Relaxed structures from a DFT study of In on Al's site at the threading edge (a-type) dislocation in AlN (P63mc)

They can include metastable forms and reference structures, such as a clean host or a free molecule. Learned potentials proposed many of the starting structures, and made any amorphous part.

The defect in the perfect supercell (Al335InN336), relaxed in r2SCAN:
672
Lattice="17.088 -18.8346 0 20.1949 18.8346 0 0 0 9.9566" pbc="T T T"
N 15.536 -14.345 1.888
N 18.64 -14.345 1.888
N 21.752 -14.348 1.883
N 10.871 -11.658 1.884
N 13.975 -11.652 1.885
N 17.088 -11.653 1.882
N 20.201 -11.652 1.885
N 23.305 -11.657 1.884
N 9.319 -8.968 1.884
N 12.424 -8.964 1.884
N 15.533 -8.964 1.884
N 18.643 -8.964 1.884
N 21.752 -8.964 1.884
N 24.857 -8.967 1.884
N 7.767 -6.279 1.884
N 10.873 -6.276 1.884
N 13.98 -6.276 1.884
N 17.088 -6.275 1.884
N 20.196 -6.275 1.884
N 23.303 -6.276 1.884
N 26.409 -6.278 1.884
N 29.515 -6.28 1.884
N 6.216 -3.59 1.884
N 9.322 -3.587 1.884
N 12.428 -3.586 1.884
N 15.535 -3.586 1.884
N 18.642 -3.586 1.884
N 21.748 -3.586 1.884
N 24.855 -3.587 1.884
N 27.96 -3.588 1.884
N 31.066 -3.591 1.884
N 1.559 -0.898 1.888
N 4.666 -0.9 1.882
N 7.771 -0.897 1.884
N 10.877 -0.896 1.884
N 13.982 -0.896 1.884
N 17.088 -0.896 1.884
N 20.194 -0.896 1.884
N 23.3 -0.896 1.884
N 26.406 -0.897 1.884
N 29.511 -0.898 1.884
N 32.617 -0.9 1.882
N 35.724 -0.898 1.888
N 3.11 1.79 1.888
N 6.223 1.796 1.885
N 9.326 1.795 1.884
N 12.431 1.794 1.884
N 15.536 1.794 1.884
N 18.641 1.794 1.884
N 21.747 1.794 1.884
N 24.852 1.794 1.884
N 27.956 1.794 1.884
N 31.06 1.795 1.885
N 34.172 1.79 1.888
N 7.771 4.486 1.884
N 10.877 4.485 1.884
N 13.982 4.484 1.884
N 17.088 4.484 1.884
N 20.194 4.484 1.884
N 23.3 4.484 1.884
N 26.406 4.485 1.884
N 29.512 4.486 1.884
N 32.619 4.486 1.883
N 9.323 7.176 1.884
N 12.429 7.174 1.884
N 15.535 7.174 1.884
N 18.641 7.173 1.884
N 21.748 7.174 1.884
N 24.854 7.174 1.884
N 27.96 7.175 1.884
N 10.875 9.865 1.884
N 13.981 9.863 1.884
N 17.088 9.863 1.884
N 20.194 9.863 1.884
N 23.301 9.863 1.884
N 26.408 9.864 1.884
N 15.532 12.551 1.884
N 18.641 12.552 1.884
N 21.748 12.552 1.884
N 24.856 12.551 1.884
N 17.085 15.238 1.885
N 20.195 15.243 1.883
N 23.304 15.238 1.885
N 17.088 -17.041 2.095
Al 13.979 -15.246 2.47
Al 17.088 -15.22 2.527
Al 20.197 -15.246 2.47
Al 12.424 -12.554 2.473
Al 21.752 -12.554 2.473
Al 15.532 -12.545 2.472
Al 18.644 -12.545 2.472
Al 10.873 -9.864 2.473
Al 13.979 -9.859 2.474
Al 17.088 -9.859 2.473
Al 20.198 -9.859 2.474
Al 23.304 -9.863 2.473
Al 26.41 -9.865 2.473
Al 9.321 -7.175 2.473
Al 12.427 -7.172 2.474
Al 15.534 -7.171 2.473
Al 18.642 -7.171 2.473
Al 21.75 -7.171 2.474
Al 24.856 -7.174 2.473
Al 27.961 -7.176 2.473
Al 4.664 -4.49 2.474
Al 7.769 -4.486 2.473
Al 10.875 -4.483 2.473
Al 13.982 -4.482 2.473
Al 17.088 -4.482 2.473
Al 20.195 -4.482 2.473
Al 23.302 -4.483 2.473
Al 26.407 -4.484 2.473
Al 29.513 -4.487 2.473
Al 3.115 -1.802 2.472
Al 6.219 -1.796 2.473
Al 9.324 -1.794 2.473
Al 12.429 -1.793 2.473
Al 15.535 -1.793 2.473
Al 18.642 -1.792 2.473
Al 21.747 -1.793 2.473
Al 24.853 -1.793 2.473
Al 27.959 -1.795 2.473
Al 31.064 -1.797 2.473
Al 34.168 -1.802 2.472
Al 1.576 0.883 2.527
Al 4.671 0.894 2.472
Al 7.774 0.896 2.474
Al 10.878 0.897 2.474
Al 13.983 0.897 2.473
Al 17.089 0.897 2.473
Al 20.194 0.897 2.473
Al 23.3 0.897 2.473
Al 26.404 0.897 2.474
Al 29.508 0.896 2.474
Al 32.611 0.894 2.472
Al 35.706 0.883 2.527
Al 6.218 3.589 2.473
Al 9.324 3.588 2.473
Al 12.43 3.588 2.473
Al 15.535 3.587 2.473
Al 18.641 3.587 2.473
Al 21.747 3.587 2.473
Al 24.853 3.588 2.473
Al 27.959 3.588 2.473
Al 31.065 3.589 2.473
Al 7.77 6.28 2.473
Al 10.875 6.278 2.473
Al 13.982 6.277 2.473
Al 17.088 6.277 2.473
Al 20.194 6.277 2.473
Al 23.301 6.277 2.473
Al 26.407 6.278 2.473
Al 29.513 6.279 2.473
Al 12.427 8.967 2.473
Al 15.534 8.967 2.473
Al 18.641 8.967 2.473
Al 21.748 8.967 2.473
Al 24.855 8.967 2.473
Al 27.962 8.968 2.473
Al 13.979 11.656 2.474
Al 17.087 11.656 2.473
Al 20.194 11.656 2.473
Al 23.302 11.656 2.473
Al 26.41 11.657 2.474
Al 15.53 14.344 2.474
Al 18.641 14.346 2.473
Al 21.748 14.346 2.473
Al 20.195 17.038 2.47
N 13.976 -15.244 4.368
N 17.088 -15.226 4.418
N 20.2 -15.244 4.368
N 12.425 -12.554 4.373
N 21.751 -12.553 4.373
N 15.531 -12.545 4.37
N 18.645 -12.545 4.37
N 10.873 -9.864 4.373
N 13.979 -9.859 4.373
N 17.088 -9.86 4.373
N 20.197 -9.859 4.373
N 23.303 -9.863 4.373
N 26.409 -9.865 4.373
N 9.321 -7.175 4.373
N 12.427 -7.172 4.373
N 15.535 -7.171 4.373
N 18.642 -7.171 4.373
N 21.749 -7.171 4.373
N 24.855 -7.174 4.373
N 27.961 -7.176 4.373
N 4.665 -4.49 4.373
N 7.77 -4.486 4.373
N 10.875 -4.483 4.373
N 13.982 -4.482 4.373
N 17.088 -4.482 4.373
N 20.195 -4.482 4.373
N 23.301 -4.483 4.373
N 26.407 -4.485 4.373
N 29.513 -4.487 4.373
N 3.115 -1.802 4.37
N 6.218 -1.796 4.373
N 9.324 -1.794 4.373
N 12.43 -1.793 4.373
N 15.535 -1.793 4.373
N 18.642 -1.793 4.373
N 21.747 -1.793 4.373
N 24.853 -1.793 4.373
N 27.959 -1.795 4.373
N 31.064 -1.797 4.373
N 34.168 -1.803 4.37
N 1.571 0.887 4.418
N 4.671 0.894 4.37
N 7.774 0.896 4.373
N 10.878 0.897 4.373
N 13.983 0.897 4.373
N 17.088 0.897 4.373
N 20.194 0.897 4.373
N 23.3 0.897 4.373
N 26.405 0.896 4.373
N 29.508 0.895 4.373
N 32.611 0.894 4.37
N 35.711 0.886 4.418
N 6.218 3.589 4.373
N 9.323 3.588 4.373
N 12.429 3.588 4.373
N 15.535 3.587 4.373
N 18.641 3.587 4.373
N 21.747 3.587 4.373
N 24.853 3.587 4.373
N 27.959 3.588 4.373
N 31.065 3.588 4.373
N 7.769 6.279 4.373
N 10.875 6.278 4.373
N 13.981 6.278 4.373
N 17.088 6.277 4.373
N 20.194 6.277 4.373
N 23.301 6.277 4.373
N 26.407 6.278 4.373
N 29.514 6.279 4.373
N 12.427 8.968 4.373
N 15.534 8.967 4.373
N 18.641 8.967 4.373
N 21.748 8.967 4.373
N 24.855 8.967 4.373
N 27.962 8.968 4.373
N 13.979 11.656 4.373
N 17.087 11.656 4.373
N 20.195 11.656 4.373
N 23.302 11.657 4.373
N 26.41 11.657 4.373
N 15.53 14.344 4.373
N 18.64 14.346 4.373
N 21.749 14.346 4.373
N 20.195 17.035 4.368
Al 17.088 -17.041 4.968
Al 15.52 -14.336 4.966
Al 18.656 -14.336 4.966
Al 21.753 -14.347 4.962
Al 10.871 -11.658 4.962
Al 13.977 -11.652 4.961
Al 17.088 -11.654 4.962
Al 20.199 -11.652 4.961
Al 23.305 -11.657 4.962
Al 9.32 -8.968 4.962
Al 12.425 -8.965 4.962
Al 15.534 -8.964 4.962
Al 18.642 -8.964 4.962
Al 21.751 -8.964 4.962
Al 24.857 -8.967 4.962
Al 7.768 -6.279 4.962
Al 10.874 -6.277 4.962
Al 13.981 -6.276 4.962
Al 17.088 -6.275 4.962
Al 20.196 -6.275 4.962
Al 23.303 -6.276 4.962
Al 26.408 -6.278 4.962
Al 29.514 -6.28 4.962
Al 6.216 -3.59 4.962
Al 9.322 -3.587 4.962
Al 12.428 -3.586 4.962
Al 15.535 -3.586 4.962
Al 18.642 -3.586 4.962
Al 21.748 -3.586 4.962
Al 24.854 -3.587 4.962
Al 27.96 -3.588 4.962
Al 31.066 -3.59 4.962
Al 1.558 -0.916 4.966
Al 4.665 -0.899 4.962
Al 7.771 -0.897 4.962
Al 10.877 -0.897 4.962
Al 13.982 -0.896 4.962
Al 17.088 -0.896 4.962
Al 20.194 -0.896 4.962
Al 23.3 -0.896 4.962
Al 26.406 -0.897 4.962
Al 29.511 -0.898 4.962
Al 32.618 -0.9 4.962
Al 35.724 -0.917 4.966
Al 3.126 1.799 4.966
Al 6.222 1.794 4.961
Al 9.326 1.794 4.962
Al 12.43 1.794 4.962
Al 15.536 1.794 4.962
Al 18.641 1.794 4.962
Al 21.747 1.794 4.962
Al 24.852 1.794 4.962
Al 27.957 1.794 4.962
Al 31.06 1.794 4.961
Al 34.156 1.799 4.966
Al 7.771 4.486 4.962
Al 10.876 4.485 4.962
Al 13.982 4.484 4.962
Al 17.088 4.484 4.962
Al 20.194 4.484 4.962
Al 23.3 4.484 4.962
Al 26.406 4.484 4.962
Al 29.512 4.485 4.962
Al 32.618 4.487 4.962
Al 9.322 7.176 4.962
Al 12.428 7.174 4.962
Al 15.535 7.174 4.962
Al 18.641 7.174 4.962
Al 21.748 7.174 4.962
Al 24.854 7.174 4.962
Al 27.96 7.175 4.962
Al 10.874 9.865 4.962
Al 13.98 9.863 4.962
Al 17.087 9.863 4.962
Al 20.195 9.863 4.962
Al 23.301 9.863 4.962
Al 26.409 9.864 4.962
Al 15.532 12.552 4.962
Al 18.641 12.552 4.962
Al 21.748 12.552 4.962
Al 24.857 12.552 4.962
Al 17.084 15.239 4.961
Al 20.195 15.241 4.962
Al 23.306 15.239 4.961
N 17.088 -17.041 6.891
N 15.514 -14.333 6.854
N 18.662 -14.333 6.854
N 21.756 -14.346 6.863
N 10.87 -11.657 6.862
N 17.088 -11.654 6.863
N 23.306 -11.656 6.862
N 13.974 -11.65 6.86
N 20.202 -11.649 6.86
N 9.319 -8.968 6.862
N 12.424 -8.964 6.861
N 15.533 -8.964 6.862
N 18.643 -8.964 6.862
N 21.752 -8.963 6.861
N 24.857 -8.967 6.862
N 7.767 -6.279 6.862
N 10.873 -6.276 6.862
N 13.98 -6.275 6.862
N 17.088 -6.275 6.862
N 20.196 -6.275 6.862
N 23.303 -6.275 6.862
N 26.409 -6.278 6.862
N 29.515 -6.28 6.862
N 6.216 -3.59 6.862
N 9.322 -3.587 6.862
N 12.428 -3.586 6.862
N 15.535 -3.586 6.862
N 18.642 -3.586 6.862
N 21.748 -3.586 6.862
N 24.855 -3.587 6.862
N 27.96 -3.588 6.862
N 31.066 -3.591 6.862
N 1.558 -0.923 6.854
N 4.664 -0.899 6.863
N 7.771 -0.897 6.862
N 10.877 -0.896 6.862
N 13.982 -0.896 6.862
N 17.088 -0.896 6.862
N 20.194 -0.896 6.862
N 23.3 -0.896 6.862
N 26.406 -0.897 6.862
N 29.511 -0.898 6.862
N 32.618 -0.9 6.863
N 35.725 -0.923 6.854
N 3.132 1.803 6.854
N 6.226 1.795 6.86
N 9.327 1.795 6.861
N 12.431 1.794 6.862
N 15.536 1.794 6.862
N 18.641 1.794 6.862
N 21.747 1.794 6.862
N 24.852 1.794 6.862
N 27.955 1.794 6.861
N 31.057 1.795 6.86
N 34.151 1.803 6.854
N 7.772 4.487 6.862
N 10.877 4.485 6.862
N 13.983 4.484 6.862
N 17.088 4.484 6.862
N 20.194 4.484 6.862
N 23.3 4.484 6.862
N 26.405 4.485 6.862
N 29.51 4.486 6.862
N 32.615 4.489 6.863
N 9.323 7.176 6.862
N 12.429 7.174 6.862
N 15.535 7.173 6.862
N 18.641 7.173 6.862
N 21.747 7.173 6.862
N 24.854 7.174 6.862
N 27.96 7.175 6.862
N 10.875 9.865 6.862
N 13.98 9.863 6.862
N 17.087 9.862 6.862
N 20.194 9.862 6.862
N 23.301 9.863 6.862
N 26.408 9.863 6.862
N 15.532 12.55 6.861
N 18.64 12.55 6.862
N 21.749 12.551 6.862
N 24.857 12.55 6.861
N 17.083 15.236 6.86
N 20.194 15.238 6.863
N 23.306 15.236 6.86
Al 17.088 -15.207 7.414
Al 1.588 0.877 7.413
Al 35.695 0.877 7.413
Al 13.974 -15.243 7.453
Al 20.202 -15.243 7.453
Al 12.424 -12.552 7.451
Al 21.752 -12.551 7.451
Al 15.527 -12.542 7.452
Al 18.649 -12.542 7.452
Al 10.872 -9.863 7.451
Al 13.978 -9.858 7.451
Al 17.088 -9.859 7.451
Al 20.199 -9.857 7.451
Al 23.304 -9.863 7.451
Al 26.41 -9.865 7.451
Al 9.321 -7.175 7.451
Al 12.426 -7.171 7.451
Al 15.534 -7.171 7.451
Al 18.642 -7.171 7.451
Al 21.75 -7.171 7.451
Al 24.856 -7.174 7.451
Al 27.961 -7.176 7.451
Al 4.665 -4.492 7.451
Al 7.77 -4.486 7.451
Al 10.875 -4.483 7.451
Al 13.982 -4.482 7.451
Al 17.088 -4.482 7.451
Al 20.195 -4.482 7.451
Al 23.302 -4.482 7.451
Al 26.407 -4.484 7.451
Al 29.512 -4.487 7.451
Al 3.115 -1.807 7.453
Al 6.219 -1.797 7.451
Al 9.324 -1.794 7.451
Al 12.43 -1.793 7.451
Al 15.535 -1.793 7.451
Al 18.642 -1.792 7.452
Al 21.747 -1.793 7.452
Al 24.853 -1.793 7.452
Al 27.958 -1.795 7.451
Al 31.063 -1.797 7.451
Al 34.167 -1.808 7.452
Al 4.676 0.896 7.453
Al 7.776 0.897 7.451
Al 10.879 0.897 7.451
Al 13.983 0.897 7.451
Al 17.089 0.897 7.452
Al 20.194 0.897 7.452
Al 23.299 0.897 7.452
Al 26.404 0.897 7.451
Al 29.506 0.896 7.451
Al 32.606 0.896 7.452
Al 6.22 3.589 7.451
Al 9.325 3.588 7.451
Al 12.43 3.588 7.451
Al 15.535 3.587 7.451
Al 18.641 3.587 7.452
Al 21.747 3.587 7.452
Al 24.853 3.587 7.451
Al 27.958 3.588 7.451
Al 31.063 3.588 7.451
Al 7.77 6.28 7.451
Al 10.876 6.278 7.451
Al 13.982 6.277 7.451
Al 17.088 6.277 7.452
Al 20.194 6.277 7.451
Al 23.301 6.277 7.451
Al 26.407 6.278 7.451
Al 29.513 6.279 7.451
Al 12.427 8.967 7.451
Al 15.534 8.967 7.451
Al 18.641 8.966 7.451
Al 21.748 8.967 7.451
Al 24.855 8.967 7.451
Al 27.962 8.968 7.451
Al 13.979 11.656 7.451
Al 17.086 11.655 7.451
Al 20.194 11.656 7.451
Al 23.303 11.656 7.451
Al 26.41 11.656 7.451
Al 15.529 14.343 7.451
Al 18.639 14.344 7.451
Al 21.75 14.344 7.451
Al 20.195 17.033 7.453
N 17.088 -15.051 9.285
N 1.724 0.798 9.285
N 35.559 0.798 9.285
N 13.979 -15.246 9.357
N 20.197 -15.246 9.357
N 12.423 -12.551 9.351
N 21.753 -12.551 9.351
N 15.518 -12.516 9.351
N 18.659 -12.516 9.351
N 10.872 -9.863 9.351
N 17.088 -9.851 9.35
N 23.304 -9.862 9.351
N 26.409 -9.865 9.351
N 13.975 -9.85 9.351
N 20.202 -9.85 9.351
N 9.322 -7.175 9.351
N 12.426 -7.169 9.351
N 15.534 -7.168 9.351
N 18.642 -7.168 9.351
N 21.751 -7.168 9.351
N 24.855 -7.174 9.351
N 27.96 -7.177 9.351
N 4.67 -4.498 9.351
N 7.772 -4.487 9.351
N 10.876 -4.483 9.351
N 13.982 -4.482 9.351
N 17.088 -4.481 9.351
N 20.195 -4.481 9.351
N 23.301 -4.482 9.351
N 26.406 -4.485 9.351
N 29.51 -4.488 9.351
N 3.133 -1.829 9.352
N 6.226 -1.8 9.35
N 9.327 -1.795 9.351
N 12.43 -1.793 9.351
N 15.536 -1.792 9.351
N 18.641 -1.792 9.351
N 21.747 -1.793 9.351
N 24.852 -1.793 9.351
N 27.956 -1.796 9.351
N 31.057 -1.801 9.35
N 34.149 -1.829 9.351
N 4.704 0.892 9.352
N 7.784 0.896 9.351
N 10.881 0.897 9.351
N 13.984 0.897 9.351
N 17.089 0.897 9.351
N 20.194 0.897 9.351
N 23.299 0.897 9.351
N 26.401 0.896 9.351
N 29.498 0.895 9.351
N 32.579 0.891 9.351
N 6.221 3.59 9.351
N 9.325 3.588 9.351
N 12.43 3.588 9.351
N 15.535 3.587 9.351
N 18.641 3.587 9.351
N 21.747 3.587 9.351
N 24.853 3.587 9.351
N 27.958 3.588 9.351
N 31.062 3.589 9.351
N 7.771 6.28 9.351
N 10.876 6.278 9.351
N 13.982 6.277 9.351
N 17.088 6.277 9.351
N 20.194 6.277 9.351
N 23.301 6.277 9.351
N 26.407 6.278 9.351
N 29.512 6.279 9.351
N 12.427 8.967 9.351
N 15.534 8.966 9.351
N 18.641 8.966 9.351
N 21.748 8.966 9.351
N 24.855 8.967 9.351
N 27.962 8.968 9.351
N 13.977 11.654 9.351
N 17.086 11.655 9.351
N 20.195 11.655 9.351
N 23.303 11.655 9.351
N 26.412 11.654 9.351
N 15.524 14.336 9.351
N 18.639 14.343 9.351
N 21.75 14.343 9.351
N 20.195 17.038 9.357
In 17.088 -17.041 9.935
Al 15.516 -14.301 9.94
Al 18.66 -14.3 9.94
Al 21.756 -14.346 9.94
Al 10.869 -11.657 9.94
Al 23.307 -11.656 9.941
Al 13.968 -11.639 9.942
Al 17.088 -11.643 9.938
Al 20.208 -11.638 9.942
Al 9.319 -8.968 9.941
Al 12.422 -8.96 9.941
Al 15.533 -8.961 9.94
Al 18.644 -8.961 9.94
Al 21.754 -8.96 9.941
Al 24.858 -8.967 9.941
Al 7.768 -6.28 9.941
Al 10.873 -6.275 9.941
Al 13.98 -6.274 9.94
Al 17.088 -6.274 9.94
Al 20.196 -6.274 9.94
Al 23.304 -6.274 9.941
Al 26.408 -6.278 9.941
Al 29.514 -6.281 9.941
Al 6.219 -3.593 9.94
Al 9.323 -3.588 9.94
Al 12.429 -3.586 9.94
Al 15.535 -3.585 9.94
Al 18.642 -3.585 9.94
Al 21.748 -3.586 9.941
Al 24.854 -3.586 9.941
Al 27.959 -3.589 9.94
Al 31.063 -3.594 9.94
Al 1.587 -0.938 9.94
Al 4.674 -0.905 9.938
Al 7.775 -0.898 9.94
Al 10.878 -0.897 9.94
Al 13.983 -0.896 9.941
Al 17.089 -0.896 9.941
Al 20.194 -0.896 9.941
Al 23.3 -0.896 9.941
Al 26.405 -0.897 9.941
Al 29.508 -0.899 9.94
Al 32.609 -0.905 9.938
Al 35.696 -0.938 9.94
Al 3.159 1.785 9.94
Al 6.238 1.795 9.942
Al 9.331 1.795 9.941
Al 12.432 1.794 9.941
Al 15.536 1.794 9.941
Al 18.641 1.794 9.941
Al 21.746 1.794 9.941
Al 24.851 1.794 9.941
Al 27.951 1.794 9.941
Al 31.044 1.795 9.942
Al 34.123 1.785 9.94
Al 7.773 4.487 9.941
Al 10.877 4.485 9.941
Al 13.983 4.484 9.941
Al 17.088 4.484 9.941
Al 20.194 4.484 9.941
Al 23.3 4.484 9.941
Al 26.405 4.485 9.941
Al 29.51 4.486 9.941
Al 32.615 4.488 9.94
Al 9.323 7.176 9.941
Al 12.428 7.174 9.941
Al 15.535 7.173 9.941
Al 18.641 7.173 9.941
Al 21.747 7.173 9.941
Al 24.854 7.174 9.941
Al 27.96 7.175 9.941
Al 10.874 9.865 9.941
Al 13.98 9.862 9.941
Al 17.087 9.862 9.941
Al 20.194 9.862 9.941
Al 23.301 9.862 9.941
Al 26.409 9.863 9.941
Al 15.53 12.547 9.941
Al 18.641 12.55 9.941
Al 24.859 12.547 9.941
Al 21.748 12.55 9.941
Al 17.076 15.225 9.942
Al 20.194 15.238 9.94
Al 23.313 15.225 9.942
